Relaxed structures from a DFT study of these cases:
- H2 adsorbed on amorphous Al2O3 with 7.2 OH per nm², carrying the product of O-H* + Ru(PhEt)(Et-chd) → O-Ru(PhEt)(Et-chd·H)*
- the reaction Ru(PhEt)(Et-chd·H)* + H2 → Ru(Et-chd·H)(H2)* + PhEt (with further changes of bonds) on amorphous Al2O3 with 7.2 OH per nm², carrying the product of O-H* + Ru(PhEt)(Et-chd) → O-Ru(PhEt)(Et-chd·H)*
- the reaction Ru(PhEt)(Et-chd·H)* + H2 → RuH(PhEt)(Et-chd·H)* + H* (with that H on an atom that held the fragment) on amorphous Al2O3 with 7.2 OH per nm², carrying the product of O-H* + Ru(PhEt)(Et-chd) → O-Ru(PhEt)(Et-chd·H)*
- the reaction Ru(PhEt)(Et-chd·H)* + H2 → RuH(PhEt)* + Et-chd·H2 on amorphous Al2O3 with 7.2 OH per nm², carrying the product of O-H* + Ru(PhEt)(Et-chd) → O-Ru(PhEt)(Et-chd·H)*

They can include metastable forms and reference structures, such as a clean host or a free molecule. Learned potentials proposed many of the starting structures, and made any amorphous part.

A slab (Al36C16H36O61Ru), relaxed in r2SCAN+rVV10 with the first 52 atoms held:
150
Lattice="10.3634 0 0 -0.0736 10.699 0 0 0 32.5" pbc="T T F"
H 0.559 4.656 6
H 9.607 0.713 6.199
H 5.632 10.403 6.731
O 0.467 5.129 6.829
O 9.748 10.666 6.761
H 9.216 6.821 7.071
O 5.081 10.394 7.52
H 5.85 3.325 7.611
H 1.074 0.032 7.696
O 8.667 6.339 7.703
O 9.895 2.857 7.856
O 7.309 9.059 7.923
O 7.394 1.112 8.008
O 5.21 2.731 8.013
O 2.407 3.369 8.13
Al 9.449 4.684 8.081
Al 1.776 5.05 8.104
O 2.843 6.349 8.106
Al 8.641 10.293 8.097
O 1.708 0.529 8.281
Al 1.059 2.227 8.485
Al 5.694 1.061 8.626
O 7.882 4.029 8.639
O 9.609 8.793 8.656
Al 8.473 2.212 8.85
Al 5.698 9.097 8.78
Al 8.071 7.672 8.858
O 3.776 9.044 9.201
Al 3.864 3.176 9.336
O 0.419 4.942 9.326
O 9.387 0.712 9.424
Al 3.141 7.388 9.432
O 4.031 1.361 9.509
O 6.329 7.542 9.528
Al 2.936 10.63 9.5
O 5.972 10.427 9.972
Al 6.879 4.149 10.114
O 0.801 2.328 10.245
O 5.134 4.168 10.174
Al 10.305 8.272 10.16
O 1.593 7.613 10.329
O 9.011 7.104 10.36
O 7.605 2.534 10.503
O 2.728 4.054 10.619
Al 0.226 0.58 10.739
O 4.096 6.629 10.674
Al 0.954 4.024 10.781
O 1.936 10.629 10.955
O 7.274 5.504 11.122
Al 5.875 6.843 11.183
O 9.971 9.604 11.252
Al 4.009 4.947 11.604
Al 5.886 10.114 11.644
Al 8.889 5.932 11.696
O 10.043 4.561 11.923
Al 8.014 1.81 12.087
Al 1.997 7.266 12.079
O 9.724 1.292 12.204
O 6.379 8.464 12.234
O 4.398 10.533 12.51
O 6.88 0.549 12.595
O 2.489 5.653 12.575
O 5.241 5.974 12.618
O 4.518 3.565 12.75
O 0.285 7.415 12.664
Al 2.56 10.405 12.691
Al 10.095 9.116 12.891
O 2.73 8.546 13.058
O 7.651 3.148 13.151
O 2.349 1.395 13.363
O 8.612 5.895 13.515
O 0.862 10.222 13.558
Al 0.366 1.202 13.717
Al 6.025 3.361 13.739
Al 3.518 2.584 13.84
Al 9.646 4.318 13.785
Al 7.089 8.559 13.933
O 8.833 8.559 13.935
Al 5.405 0.249 14.035
O 0.375 2.942 14.104
Al 2.275 5.354 14.316
Al 5.148 6.168 14.318
Al 9.966 7.008 14.436
O 5.119 1.928 14.474
H 1.264 3.251 14.488
O 0.545 5.477 14.536
O 2.686 3.755 14.819
O 6.5 7.17 14.834
O 9.362 1.015 14.949
O 6.061 4.732 14.89
O 3.511 6.581 14.877
Al 2.856 8.339 14.912
O 3.962 9.934 14.914
O 6.687 10.067 14.879
Al 7.659 5.61 15.093
O 0.997 8.001 15.193
O 8.646 4.081 15.359
Al 8.151 0.052 15.842
O 8.873 6.704 15.947
H 3.953 10.04 15.88
Al 9.149 2.51 16.043
H 1.059 7.927 16.158
H 8.582 7.568 16.31
H 5.866 3.03 16.574
H 0.878 3.345 16.63
H 9.684 9.332 16.591
O 2.904 8.547 16.707
O 8.728 9.363 16.699
H 5.509 0.787 16.763
O 7.915 1.484 16.906
O 0.24 2.713 16.969
H 3.439 7.927 17.204
C 5.413 2.802 17.53
H 4.003 1.134 17.613
C 5.091 1.3 17.628
H 4.498 3.406 17.585
H 5.607 9.459 18.019
H -0.001 0.459 18.158
H 6.875 4.146 18.54
C 6.329 3.212 18.647
H 3.231 9.899 18.813
C 5.681 0.717 18.894
C 5.411 9.911 19
C 9.815 0.691 19.063
Ru 7.698 1.517 19.077
H 0.252 2.685 19.09
H 8.756 9.461 19.152
H 3.899 8.438 19.519
C 4.008 9.525 19.479
C 9.959 1.992 19.594
C 8.858 10.434 19.609
H 6.136 9.462 19.682
C 6.095 2.723 19.936
H 4.092 1.805 20.01
C 5.165 1.548 20.073
H 9.474 4.48 20.383
H 3.821 9.907 20.485
C 9.117 2.402 20.636
C 8.141 0.129 20.721
H 6.406 3.295 20.804
H 5.325 1.041 21.029
C 8.242 1.437 21.226
C 9.214 3.792 21.191
H 7.37 10.136 21.175
H 8.245 4.106 21.586
H 0.886 3.593 21.916
H 7.594 1.74 22.041
C 10.266 3.868 22.3
H 10.328 4.878 22.707
H 10.023 3.185 23.117

A slab (Al36C16H38O61Ru), relaxed in r2SCAN+rVV10 with the first 52 atoms held:
152
Lattice="10.3634 0 0 -0.0736 10.699 0 0 0 32.5" pbc="T T F"
H 0.559 4.656 6
H 9.607 0.713 6.199
H 5.632 10.403 6.731
O 0.467 5.129 6.829
O 9.748 10.666 6.761
H 9.216 6.821 7.071
O 5.081 10.394 7.52
H 5.85 3.325 7.611
H 1.074 0.032 7.696
O 8.667 6.339 7.703
O 9.895 2.857 7.856
O 7.309 9.059 7.923
O 7.394 1.112 8.008
O 5.21 2.731 8.013
O 2.407 3.369 8.13
Al 9.449 4.684 8.081
Al 1.776 5.05 8.104
O 2.843 6.349 8.106
Al 8.641 10.293 8.097
O 1.708 0.529 8.281
Al 1.059 2.227 8.485
Al 5.694 1.061 8.626
O 7.882 4.029 8.639
O 9.609 8.793 8.656
Al 8.473 2.212 8.85
Al 5.698 9.097 8.78
Al 8.071 7.672 8.858
O 3.776 9.044 9.201
Al 3.864 3.176 9.336
O 0.419 4.942 9.326
O 9.387 0.712 9.424
Al 3.141 7.388 9.432
O 4.031 1.361 9.509
O 6.329 7.542 9.528
Al 2.936 10.63 9.5
O 5.972 10.427 9.972
Al 6.879 4.149 10.114
O 0.801 2.328 10.245
O 5.134 4.168 10.174
Al 10.305 8.272 10.16
O 1.593 7.613 10.329
O 9.011 7.104 10.36
O 7.605 2.534 10.503
O 2.728 4.054 10.619
Al 0.226 0.58 10.739
O 4.096 6.629 10.674
Al 0.954 4.024 10.781
O 1.936 10.629 10.955
O 7.274 5.504 11.122
Al 5.875 6.843 11.183
O 9.971 9.604 11.252
Al 4.009 4.947 11.604
Al 5.882 10.119 11.643
Al 8.896 5.931 11.699
O 10.055 4.54 11.954
Al 8.014 1.81 12.086
Al 1.99 7.265 12.084
O 9.746 1.336 12.201
O 6.367 8.451 12.2
O 4.388 10.534 12.51
O 6.889 0.546 12.575
O 2.481 5.65 12.577
O 5.231 5.973 12.622
O 0.264 7.406 12.648
Al 2.554 10.398 12.687
O 4.504 3.566 12.759
Al 10.1 9.114 12.897
O 2.725 8.536 13.07
O 7.627 3.116 13.177
O 2.309 1.428 13.329
O 8.608 5.909 13.508
O 0.877 10.226 13.531
Al 0.395 1.208 13.702
Al 3.494 2.589 13.836
Al 6.003 3.344 13.761
Al 9.669 4.344 13.812
Al 7.064 8.522 13.884
O 8.816 8.589 13.945
Al 5.362 0.236 14.05
Al 2.267 5.354 14.321
Al 5.117 6.16 14.324
O 0.308 2.91 14.352
Al 9.942 7.024 14.444
O 5.08 1.917 14.485
O 0.543 5.503 14.536
H 1.241 3.247 14.668
O 2.641 3.743 14.815
O 6.484 7.153 14.808
O 6.642 10.01 14.807
O 9.388 0.917 14.885
O 6.031 4.724 14.898
O 3.479 6.584 14.893
Al 2.823 8.348 14.946
O 3.906 9.973 14.921
Al 7.627 5.622 15.081
O 0.95 8.045 15.161
O 8.625 4.111 15.334
Al 8.07 10.645 15.719
Al 9.059 2.465 15.857
O 8.849 6.705 15.937
H 3.926 10.064 15.889
H 0.711 8.5 15.979
H 8.592 7.574 16.325
O 7.777 1.427 16.639
H 5.797 3.008 16.687
O 2.946 8.652 16.71
O 8.634 9.298 16.69
H 5.524 0.761 17.085
H 0.457 5.743 17.301
H 2.886 7.899 17.298
O 9.955 2.61 17.366
H -0.019 3.457 17.589
H 8.747 9.512 17.62
C 5.647 2.825 17.746
H 0.989 5.61 17.809
C 5.37 1.332 18.003
H 4.794 3.446 18.045
H 4.323 1.181 18.303
H 2.38 3.494 18.296
H 7.32 4.207 18.264
H 6.391 9.487 18.439
C 6.851 3.262 18.542
H 0.818 9.726 18.496
Ru 8.218 1.666 18.65
H 2.143 1.113 18.83
H 3.968 9.696 18.888
C 6.279 0.816 19.117
C 0.359 10.519 19.08
C 1.156 1.024 19.265
C 6.08 10.022 19.346
C 2.515 3.629 19.372
H 2.895 4.638 19.543
H 9.023 9.334 19.628
H 3.285 2.929 19.694
C 4.661 9.574 19.721
C 9.491 10.313 19.665
C 0.571 2.067 19.926
C 6.966 2.83 19.89
H 0.483 4.172 19.864
H 4.656 8.518 20
C 1.22 3.404 20.131
H 6.761 9.71 20.144
C 6.047 1.722 20.326
C 8.93 0.657 20.407
C 9.589 1.924 20.409
H 4.998 2.026 20.485
H 7.462 3.464 20.618
H 4.28 10.144 20.573
H 8.17 0.411 21.133
H 9.252 2.688 21.099
H 1.39 3.545 21.207
H 6.384 1.271 21.263

A slab (Al36C16H38O61Ru), relaxed in r2SCAN+rVV10 with the first 52 atoms held:
152
Lattice="10.3634 0 0 -0.0736 10.699 0 0 0 32.5" pbc="T T F"
H 0.559 4.656 6
H 9.607 0.713 6.199
H 5.632 10.403 6.731
O 0.467 5.129 6.829
O 9.748 10.666 6.761
H 9.216 6.821 7.071
O 5.081 10.394 7.52
H 5.85 3.325 7.611
H 1.074 0.032 7.696
O 8.667 6.339 7.703
O 9.895 2.857 7.856
O 7.309 9.059 7.923
O 7.394 1.112 8.008
O 5.21 2.731 8.013
O 2.407 3.369 8.13
Al 9.449 4.684 8.081
Al 1.776 5.05 8.104
O 2.843 6.349 8.106
Al 8.641 10.293 8.097
O 1.708 0.529 8.281
Al 1.059 2.227 8.485
Al 5.694 1.061 8.626
O 7.882 4.029 8.639
O 9.609 8.793 8.656
Al 8.473 2.212 8.85
Al 5.698 9.097 8.78
Al 8.071 7.672 8.858
O 3.776 9.044 9.201
Al 3.864 3.176 9.336
O 0.419 4.942 9.326
O 9.387 0.712 9.424
Al 3.141 7.388 9.432
O 4.031 1.361 9.509
O 6.329 7.542 9.528
Al 2.936 10.63 9.5
O 5.972 10.427 9.972
Al 6.879 4.149 10.114
O 0.801 2.328 10.245
O 5.134 4.168 10.174
Al 10.305 8.272 10.16
O 1.593 7.613 10.329
O 9.011 7.104 10.36
O 7.605 2.534 10.503
O 2.728 4.054 10.619
Al 0.226 0.58 10.739
O 4.096 6.629 10.674
Al 0.954 4.024 10.781
O 1.936 10.629 10.955
O 7.274 5.504 11.122
Al 5.875 6.843 11.183
O 9.971 9.604 11.252
Al 4.009 4.947 11.604
Al 5.877 10.118 11.641
Al 8.895 5.934 11.704
O 10.059 4.539 11.964
Al 8.007 1.809 12.09
Al 1.988 7.264 12.081
O 9.742 1.339 12.198
O 6.363 8.45 12.197
O 4.378 10.531 12.5
O 6.88 0.547 12.574
O 2.473 5.644 12.567
O 5.231 5.973 12.62
O 0.262 7.406 12.647
Al 2.545 10.391 12.689
O 4.503 3.575 12.771
Al 10.091 9.112 12.894
O 2.724 8.528 13.071
O 7.626 3.097 13.209
O 2.283 1.43 13.31
O 8.606 5.911 13.513
O 0.871 10.218 13.535
Al 0.379 1.196 13.699
Al 3.476 2.583 13.814
Al 5.998 3.328 13.794
Al 9.673 4.364 13.823
Al 7.058 8.521 13.881
O 8.808 8.581 13.935
Al 5.336 0.23 14.044
Al 2.264 5.348 14.307
Al 5.119 6.15 14.321
O 0.274 2.894 14.4
Al 9.941 7.035 14.446
O 5.044 1.908 14.48
O 0.548 5.515 14.543
H 1.234 3.239 14.688
O 2.595 3.722 14.794
O 6.479 7.152 14.807
O 6.606 9.998 14.801
O 9.352 0.886 14.858
O 6.028 4.718 14.913
O 3.476 6.566 14.879
Al 2.826 8.339 14.949
O 3.863 9.992 14.906
Al 7.622 5.633 15.103
O 0.952 8.051 15.177
O 8.645 4.146 15.355
Al 8.063 0.013 15.722
Al 9.034 2.454 15.759
O 8.846 6.746 15.934
H 0.681 8.58 15.939
H 3.861 10.108 15.873
H 8.578 7.619 16.298
O 7.592 1.57 16.46
O 3.02 8.625 16.698
O 8.6 9.377 16.691
H 5.15 1.075 16.76
H 1.007 5.974 17.26
H 2.752 7.946 17.315
O 9.75 2.355 17.386
H 3.442 5.688 17.445
H 2.72 4.087 17.46
H 6.355 6.299 17.529
H 5.289 3.348 17.633
H 6.419 5.561 17.631
H 8.743 9.545 17.624
H 0.03 2.973 17.746
H 6.525 10.185 17.672
C 5.172 1.14 17.845
C 2.794 5.023 18.019
H 4.14 1.008 18.198
C 5.653 2.519 18.236
C 1.424 5.659 18.223
H 9.124 5.936 18.182
C 6.101 0.067 18.45
Ru 7.794 2.475 18.353
C 9.42 5.083 18.783
H 1.535 6.578 18.816
C 0.394 4.788 18.906
H 3.296 4.815 18.966
H 5.44 10.036 19.024
H 8.921 10.471 19.2
C 7.085 0.747 19.399
C 8.409 4.329 19.452
C 6.039 2.74 19.568
H 7.472 4.841 19.623
H 7.285 8.6 19.63
C 0.771 3.682 19.724
H 1.819 3.436 19.841
H 5.926 3.716 20.03
C 8.13 10.588 19.952
C 8.802 3.23 20.278
C 6.219 1.501 20.408
C 10.19 2.941 20.385
C 7.673 9.211 20.448
H 5.28 0.983 20.663
H 8.683 0.427 20.775
H 8.501 8.67 20.909
H 0.145 2.138 21.042
H 8.163 2.885 21.076
H 6.878 9.309 21.192
H 6.737 1.702 21.346

A slab (Al36C16H36O61Ru), relaxed in r2SCAN+rVV10 with the first 52 atoms held:
150
Lattice="10.3634 0 0 -0.0736 10.699 0 0 0 32.5" pbc="T T F"
H 0.559 4.656 6
H 9.607 0.713 6.199
H 5.632 10.403 6.731
O 0.467 5.129 6.829
O 9.748 10.666 6.761
H 9.216 6.821 7.071
O 5.081 10.394 7.52
H 5.85 3.325 7.611
H 1.074 0.032 7.696
O 8.667 6.339 7.703
O 9.895 2.857 7.856
O 7.309 9.059 7.923
O 7.394 1.112 8.008
O 5.21 2.731 8.013
O 2.407 3.369 8.13
Al 9.449 4.684 8.081
Al 1.776 5.05 8.104
O 2.843 6.349 8.106
Al 8.641 10.293 8.097
O 1.708 0.529 8.281
Al 1.059 2.227 8.485
Al 5.694 1.061 8.626
O 7.882 4.029 8.639
O 9.609 8.793 8.656
Al 8.473 2.212 8.85
Al 5.698 9.097 8.78
Al 8.071 7.672 8.858
O 3.776 9.044 9.201
Al 3.864 3.176 9.336
O 0.419 4.942 9.326
O 9.387 0.712 9.424
Al 3.141 7.388 9.432
O 4.031 1.361 9.509
O 6.329 7.542 9.528
Al 2.936 10.63 9.5
O 5.972 10.427 9.972
Al 6.879 4.149 10.114
O 0.801 2.328 10.245
O 5.134 4.168 10.174
Al 10.305 8.272 10.16
O 1.593 7.613 10.329
O 9.011 7.104 10.36
O 7.605 2.534 10.503
O 2.728 4.054 10.619
Al 0.226 0.58 10.739
O 4.096 6.629 10.674
Al 0.954 4.024 10.781
O 1.936 10.629 10.955
O 7.274 5.504 11.122
Al 5.875 6.843 11.183
O 9.971 9.604 11.252
Al 4.009 4.947 11.604
Al 5.885 10.114 11.644
Al 8.889 5.932 11.696
O 10.044 4.561 11.924
Al 8.013 1.81 12.087
Al 1.998 7.266 12.08
O 9.724 1.292 12.205
O 6.378 8.463 12.235
O 4.398 10.534 12.51
O 6.88 0.549 12.595
O 2.489 5.653 12.576
O 5.241 5.974 12.618
O 4.517 3.565 12.749
O 0.286 7.415 12.665
Al 2.56 10.405 12.691
Al 10.095 9.116 12.891
O 2.73 8.545 13.059
O 7.648 3.147 13.151
O 2.348 1.396 13.363
O 8.614 5.895 13.515
O 0.862 10.223 13.558
Al 0.367 1.203 13.717
Al 6.024 3.361 13.738
Al 3.518 2.584 13.84
Al 9.649 4.32 13.786
Al 7.089 8.559 13.933
O 8.833 8.559 13.935
Al 5.405 0.25 14.034
O 0.376 2.942 14.106
Al 2.276 5.354 14.317
Al 5.149 6.168 14.318
Al 9.967 7.009 14.436
O 5.118 1.928 14.474
H 1.265 3.25 14.491
O 0.547 5.478 14.538
O 2.686 3.754 14.82
O 6.501 7.171 14.834
O 9.362 1.016 14.948
O 6.061 4.732 14.889
O 3.512 6.58 14.88
Al 2.856 8.339 14.913
O 3.96 9.936 14.914
O 6.686 10.067 14.879
Al 7.66 5.61 15.092
O 0.997 8.002 15.196
O 8.647 4.082 15.358
Al 8.15 0.053 15.84
O 8.873 6.703 15.946
H 3.948 10.046 15.88
Al 9.148 2.51 16.041
H 1.061 7.924 16.16
H 8.58 7.567 16.308
H 5.882 3.047 16.576
H 0.871 3.353 16.635
H 9.684 9.323 16.572
O 2.903 8.545 16.708
O 8.73 9.362 16.694
H 5.5 0.808 16.764
O 7.914 1.483 16.905
O 0.236 2.717 16.971
H 3.45 7.935 17.203
C 5.428 2.823 17.533
H 3.999 1.172 17.617
C 5.09 1.325 17.631
H 4.52 3.438 17.59
H 5.582 9.478 18.018
H 10.34 0.401 18.142
H 6.909 4.15 18.541
C 6.352 3.222 18.649
H 3.212 9.945 18.813
C 5.677 0.735 18.895
C 5.391 9.93 19
C 9.804 0.645 19.051
Ru 7.704 1.511 19.074
H 0.288 2.62 19.076
H 8.71 9.434 19.148
H 3.861 8.475 19.515
C 3.983 9.56 19.478
C 9.982 1.942 19.583
C 8.833 10.407 19.603
H 6.111 9.474 19.682
C 6.117 2.735 19.938
H 4.104 1.841 20.017
C 5.174 1.57 20.076
H 9.594 4.434 20.386
H 3.802 9.943 20.485
C 9.156 2.372 20.628
C 8.129 0.119 20.718
H 6.437 3.303 20.805
H 5.331 1.06 21.031
C 8.257 1.428 21.218
C 9.288 3.756 21.186
H 7.348 10.14 21.178
H 8.32 4.106 21.555
H 7.619 1.745 22.035
H 0.93 3.479 21.968
C 10.312 3.793 22.324
H 0.038 4.801 22.732
H 10.02 3.122 23.134

A slab (Al36C16H36O61Ru), relaxed in r2SCAN+rVV10 with the first 52 atoms held:
150
Lattice="10.3634 0 0 -0.0736 10.699 0 0 0 32.5" pbc="T T F"
H 0.559 4.656 6
H 9.607 0.713 6.199
H 5.632 10.403 6.731
O 0.467 5.129 6.829
O 9.748 10.666 6.761
H 9.216 6.821 7.071
O 5.081 10.394 7.52
H 5.85 3.325 7.611
H 1.074 0.032 7.696
O 8.667 6.339 7.703
O 9.895 2.857 7.856
O 7.309 9.059 7.923
O 7.394 1.112 8.008
O 5.21 2.731 8.013
O 2.407 3.369 8.13
Al 9.449 4.684 8.081
Al 1.776 5.05 8.104
O 2.843 6.349 8.106
Al 8.641 10.293 8.097
O 1.708 0.529 8.281
Al 1.059 2.227 8.485
Al 5.694 1.061 8.626
O 7.882 4.029 8.639
O 9.609 8.793 8.656
Al 8.473 2.212 8.85
Al 5.698 9.097 8.78
Al 8.071 7.672 8.858
O 3.776 9.044 9.201
Al 3.864 3.176 9.336
O 0.419 4.942 9.326
O 9.387 0.712 9.424
Al 3.141 7.388 9.432
O 4.031 1.361 9.509
O 6.329 7.542 9.528
Al 2.936 10.63 9.5
O 5.972 10.427 9.972
Al 6.879 4.149 10.114
O 0.801 2.328 10.245
O 5.134 4.168 10.174
Al 10.305 8.272 10.16
O 1.593 7.613 10.329
O 9.011 7.104 10.36
O 7.605 2.534 10.503
O 2.728 4.054 10.619
Al 0.226 0.58 10.739
O 4.096 6.629 10.674
Al 0.954 4.024 10.781
O 1.936 10.629 10.955
O 7.274 5.504 11.122
Al 5.875 6.843 11.183
O 9.971 9.604 11.252
Al 4.009 4.947 11.604
Al 5.876 10.117 11.641
Al 8.896 5.934 11.702
O 10.06 4.538 11.964
Al 8.005 1.81 12.091
Al 1.987 7.264 12.082
O 9.741 1.34 12.198
O 6.361 8.449 12.196
O 4.377 10.531 12.5
O 6.879 0.545 12.575
O 2.473 5.645 12.568
O 5.231 5.973 12.621
O 0.26 7.405 12.646
Al 2.544 10.391 12.691
O 4.501 3.577 12.773
Al 10.091 9.112 12.894
O 2.721 8.529 13.071
O 7.617 3.099 13.207
O 2.282 1.431 13.31
O 8.608 5.911 13.509
O 0.87 10.219 13.536
Al 0.377 1.198 13.7
Al 3.474 2.583 13.814
Al 5.993 3.329 13.798
Al 9.68 4.364 13.823
Al 7.057 8.522 13.88
O 8.807 8.58 13.934
Al 5.336 0.23 14.044
Al 2.265 5.349 14.308
Al 5.115 6.154 14.323
O 0.278 2.896 14.399
Al 9.938 7.036 14.446
O 5.042 1.908 14.48
O 0.548 5.518 14.544
H 1.238 3.239 14.689
O 2.597 3.724 14.795
O 6.479 7.151 14.803
O 6.606 9.998 14.8
O 9.351 0.89 14.859
O 6.025 4.722 14.92
O 3.473 6.571 14.88
O 3.861 9.993 14.904
Al 2.82 8.343 14.95
Al 7.623 5.63 15.085
O 0.943 8.054 15.177
O 8.645 4.145 15.347
Al 8.062 0.014 15.722
Al 9.029 2.456 15.764
O 8.835 6.742 15.933
H 0.664 8.602 15.922
H 3.854 10.113 15.87
H 8.567 7.617 16.294
O 7.583 1.568 16.455
H 5.145 1.061 16.744
O 3.008 8.638 16.697
O 8.612 9.378 16.683
H 0.952 6.032 17.291
H 2.712 7.976 17.321
O 9.735 2.362 17.395
H 2.651 4.13 17.439
H 3.388 5.726 17.461
H 5.258 3.332 17.636
H 8.741 9.538 17.619
H 6.524 10.174 17.651
C 5.161 1.119 17.83
H 0.008 2.986 17.76
C 2.735 5.052 18.02
H 4.129 0.975 18.177
C 5.627 2.5 18.231
C 1.371 5.695 18.245
H 9.071 5.945 18.161
Ru 7.768 2.472 18.349
C 6.097 0.05 18.431
C 9.363 5.098 18.771
C 0.338 4.817 18.915
H 1.493 6.6 18.857
H 3.238 4.816 18.96
H 5.44 10.012 19
H 8.926 10.487 19.182
C 7.075 0.731 19.385
C 8.348 4.341 19.43
C 6.01 2.713 19.565
H 7.402 4.845 19.577
H 7.308 8.587 19.576
C 0.715 3.721 19.747
H 1.763 3.485 19.882
C 8.129 10.579 19.932
H 5.891 3.685 20.035
C 8.741 3.255 20.276
C 6.203 1.471 20.397
C 10.13 2.981 20.405
C 7.692 9.188 20.403
H 5.268 0.944 20.65
H 8.67 0.414 20.765
H 8.528 8.648 20.851
H 0.083 2.191 21.078
H 8.097 2.917 21.072
H 6.899 9.261 21.152
H 6.719 1.672 21.336

A slab (Al36C16H36O61Ru), relaxed in r2SCAN+rVV10 with the first 52 atoms held:
150
Lattice="10.3634 0 0 -0.0736 10.699 0 0 0 32.5" pbc="T T F"
H 0.559 4.656 6
H 9.607 0.713 6.199
H 5.632 10.403 6.731
O 0.467 5.129 6.829
O 9.748 10.666 6.761
H 9.216 6.821 7.071
O 5.081 10.394 7.52
H 5.85 3.325 7.611
H 1.074 0.032 7.696
O 8.667 6.339 7.703
O 9.895 2.857 7.856
O 7.309 9.059 7.923
O 7.394 1.112 8.008
O 5.21 2.731 8.013
O 2.407 3.369 8.13
Al 9.449 4.684 8.081
Al 1.776 5.05 8.104
O 2.843 6.349 8.106
Al 8.641 10.293 8.097
O 1.708 0.529 8.281
Al 1.059 2.227 8.485
Al 5.694 1.061 8.626
O 7.882 4.029 8.639
O 9.609 8.793 8.656
Al 8.473 2.212 8.85
Al 5.698 9.097 8.78
Al 8.071 7.672 8.858
O 3.776 9.044 9.201
Al 3.864 3.176 9.336
O 0.419 4.942 9.326
O 9.387 0.712 9.424
Al 3.141 7.388 9.432
O 4.031 1.361 9.509
O 6.329 7.542 9.528
Al 2.936 10.63 9.5
O 5.972 10.427 9.972
Al 6.879 4.149 10.114
O 0.801 2.328 10.245
O 5.134 4.168 10.174
Al 10.305 8.272 10.16
O 1.593 7.613 10.329
O 9.011 7.104 10.36
O 7.605 2.534 10.503
O 2.728 4.054 10.619
Al 0.226 0.58 10.739
O 4.096 6.629 10.674
Al 0.954 4.024 10.781
O 1.936 10.629 10.955
O 7.274 5.504 11.122
Al 5.875 6.843 11.183
O 9.971 9.604 11.252
Al 4.009 4.947 11.604
Al 5.882 10.118 11.642
Al 8.896 5.932 11.7
O 10.057 4.542 11.955
Al 8.013 1.809 12.085
Al 1.99 7.266 12.084
O 9.745 1.336 12.202
O 6.368 8.45 12.2
O 4.388 10.534 12.509
O 6.89 0.544 12.575
O 2.481 5.65 12.577
O 5.231 5.973 12.621
O 0.265 7.408 12.652
Al 2.554 10.399 12.687
O 4.503 3.567 12.759
Al 10.099 9.114 12.898
O 2.727 8.536 13.07
O 7.622 3.114 13.175
O 2.309 1.428 13.328
O 8.611 5.912 13.508
O 0.877 10.227 13.531
Al 0.395 1.208 13.701
Al 3.494 2.589 13.835
Al 6.001 3.345 13.76
Al 9.674 4.35 13.813
Al 7.065 8.523 13.884
O 8.817 8.592 13.95
Al 5.362 0.236 14.049
O 0.309 2.911 14.349
Al 2.269 5.354 14.32
Al 5.118 6.161 14.323
O 5.079 1.917 14.484
O 0.546 5.504 14.542
Al 9.946 7.026 14.453
H 1.24 3.246 14.667
O 2.642 3.744 14.815
O 6.485 7.154 14.807
O 6.64 10.01 14.807
O 9.388 0.917 14.888
O 6.032 4.726 14.897
O 3.481 6.585 14.894
Al 2.826 8.35 14.946
O 3.904 9.976 14.919
Al 7.628 5.624 15.08
O 0.956 8.048 15.165
O 8.623 4.112 15.327
Al 8.067 10.645 15.72
Al 9.05 2.466 15.85
O 8.848 6.706 15.94
H 3.925 10.065 15.888
H 0.726 8.485 15.995
H 8.588 7.573 16.329
O 7.767 1.43 16.633
H 5.779 3.005 16.663
O 2.953 8.651 16.712
O 8.625 9.302 16.699
H 5.514 0.762 17.083
H 2.943 7.894 17.298
O 9.941 2.629 17.361
H 10.291 3.496 17.576
H 8.734 9.52 17.629
C 5.627 2.833 17.724
C 5.355 1.342 17.994
H 4.772 3.455 18.014
H 2.312 3.554 18.242
H 7.295 4.225 18.231
H 4.307 1.19 18.291
C 6.83 3.281 18.517
H 6.38 9.505 18.458
H 0.807 9.764 18.51
Ru 8.2 1.689 18.644
H 2.124 1.158 18.826
H 3.955 9.716 18.905
C 6.262 0.839 19.115
C 0.345 10.559 19.09
C 1.139 1.068 19.264
C 2.469 3.693 19.315
C 6.067 10.048 19.359
H 2.843 4.705 19.477
H 3.252 3 19.621
H 9.012 9.374 19.644
C 4.649 9.601 19.739
C 9.477 10.354 19.676
H 0.444 4.219 19.849
C 0.55 2.115 19.916
C 6.942 2.864 19.87
H 4.645 8.546 20.025
C 1.192 3.458 20.103
H 6.748 9.745 20.161
C 6.024 1.758 20.314
C 8.914 0.701 20.411
C 9.569 1.97 20.402
H 4.974 2.062 20.464
H 7.435 3.506 20.592
H 4.268 10.177 20.587
H 8.155 0.458 21.14
H 9.229 2.74 21.084
H 1.384 3.605 21.174
H 6.358 1.318 21.257
